Relaxed surfaces of CdTeAsO6H (P21)

Miller indices refer to the conventional cell with roughly a = 5.0 Å, b = 5.3 Å, c = 10.2 Å, beta = 95.0°. A slab's termination, or an adsorbate's site, needn't be the most stable one. Unless it was free, the lattice is the bulk crystal's, which may come from another functional.

A (001) slab (4 As, 4 Cd, 4 H, 24 O and 4 Te atoms), relaxed in r2SCAN+rVV10:
40
Lattice="4.963 0 0 0 5.3286 0 0 0 33.1425" pbc="T T F"
H 3.382 1.171 7.309
O 3.99 1.835 7.671
O 2.319 4.061 7.932
As 3.127 2.893 8.782
Te 0.75 5.317 9.358
O 4.455 3.578 9.644
O 2.163 1.822 9.69
O 1.809 4.456 10.631
O 4.733 0.879 10.688
Cd 0.768 2.679 11.523
Cd 3.249 0.037 12.045
O 4.2 3.521 12.859
O 2.156 1.754 12.96
O 1.843 4.408 13.823
O 4.538 0.868 13.925
Te 3.185 2.703 14.195
As 0.826 0.095 14.783
O 1.679 1.165 15.719
O 4.925 4.293 15.789
H 0.637 3.859 16.39
H 2.931 1.194 16.752
O 3.607 1.629 17.354
O 1.889 3.829 17.423
As 2.742 2.76 18.359
Te 0.383 0.039 18.948
O 3.993 3.532 19.218
O 1.726 1.743 19.32
O 1.412 4.419 20.183
O 4.331 0.856 20.284
Cd 0.319 2.701 21.097
Cd 2.8 0.015 21.62
O 1.759 1.792 22.512
O 3.798 3.543 22.454
O 4.077 0.914 23.498
O 1.406 4.486 23.452
Te 2.818 2.652 23.784
As 0.441 0.229 24.361
O 1.25 1.397 25.211
O 4.542 4.5 25.471
H 0.186 3.836 25.833
